Relaxed structures: Mg3Ge2

Films of Mg3Ge2 with (100) faces were cut to different thicknesses. Each has the bulk's composition, and bare surfaces. The in-plane lattice was held at the bulk's, and all atoms relaxed.

The (100) surface of Mg3Ge2 (P43212), 5.3 Å film, relaxed in PBEsol:
20
Lattice="5.3072 0 0 0 13.923 0 0 0 17.584" pbc="T T F"
Ge 2.095 6.241 6.625
Ge 1.787 0.89 6.883
Mg 4.748 5.529 6.904
Mg 2.069 3.529 6.977
Mg 0.76 8.652 6.972
Mg 4.561 1.697 7.904
Mg 0.487 12.471 7.929
Ge 3.57 7.753 8.029
Mg 3.369 10.51 8.155
Ge 3.088 13.243 8.459
Ge 0.435 4.161 9.125
Mg 0.716 6.893 9.429
Ge 0.917 9.65 9.555
Mg 1.908 1.784 9.68
Mg 3.141 4.933 9.655
Mg 3.414 8.752 10.612
Mg 4.723 13.875 10.607
Ge 4.44 2.591 10.701
Mg 2.095 11.875 10.68
Ge 4.748 11.163 10.959

The (100) surface of Mg3Ge2 (P43212), 8.0 Å film, relaxed in PBEsol:
30
Lattice="5.3072 0 0 0 13.923 0 0 0 20.2453" pbc="T T F"
Ge 2.423 6.036 6.284
Mg 5.042 5.502 6.772
Ge 2.328 0.814 6.925
Mg 1.109 8.37 7.032
Mg 2.322 3.456 7.124
Mg 5.002 1.628 7.751
Ge 3.733 7.798 7.774
Mg 1.011 12.531 8.102
Mg 3.748 10.473 8.434
Ge 3.671 13.181 8.538
Ge 0.285 4.098 9.088
Mg 2.928 5.369 9.29
Ge 1.12 9.953 9.287
Mg 0.314 7.046 9.538
Mg 2.292 1.462 9.682
Mg 3.015 8.424 10.563
Mg 4.993 0.085 10.707
Ge 4.187 2.992 10.958
Mg 2.379 12.33 10.955
Ge 5.022 11.059 11.157
Ge 1.636 6.22 11.708
Mg 1.559 3.511 11.811
Mg 4.296 5.569 12.144
Ge 1.575 0.836 12.471
Mg 0.305 8.59 12.495
Mg 2.985 10.418 13.121
Mg 4.198 1.408 13.214
Ge 2.979 7.776 13.321
Mg 0.265 12.463 13.473
Ge 2.884 12.997 13.961

The (100) surface of Mg3Ge2 (P43212), 10.6 Å film, relaxed in PBEsol:
40
Lattice="5.3072 0 0 0 13.923 0 0 0 22.9065" pbc="T T F"
Ge 2.346 6.13 6.37
Mg 4.963 5.6 6.818
Mg 1.058 8.483 6.9
Ge 2.039 0.977 6.978
Mg 2.101 3.606 7.269
Ge 3.736 7.994 7.646
Mg 4.708 1.804 8.029
Mg 0.711 12.707 7.999
Mg 3.493 10.646 8.08
Ge 3.401 13.263 8.521
Ge 0.811 10.123 9.105
Ge 0.314 4.449 9.269
Mg 2.974 5.598 9.316
Mg 0.289 7.289 9.581
Mg 1.964 1.497 9.702
Mg 2.921 8.724 10.364
Ge 4.171 2.871 10.694
Mg 2.008 12.017 10.814
Mg 4.468 13.833 11.004
Ge 4.596 10.885 11.147
Ge 1.943 6.519 11.759
Mg 1.815 3.571 11.903
Mg 4.662 5.387 12.092
Ge 1.517 0.61 12.213
Mg 0.268 8.68 12.543
Mg 4.618 1.984 13.204
Mg 2.942 10.114 13.325
Mg 0.32 11.806 13.591
Ge 2.968 12.954 13.637
Ge 3.464 7.281 13.802
Ge 0.748 4.14 14.386
Mg 0.839 6.758 14.827
Mg 2.055 1.677 14.878
Mg 3.364 4.697 14.907
Ge 1.082 9.41 15.26
Mg 4.755 13.798 15.638
Ge 4.693 2.504 15.928
Mg 3.711 8.921 16.007
Mg 2.31 11.803 16.089
Ge 4.999 11.274 16.537
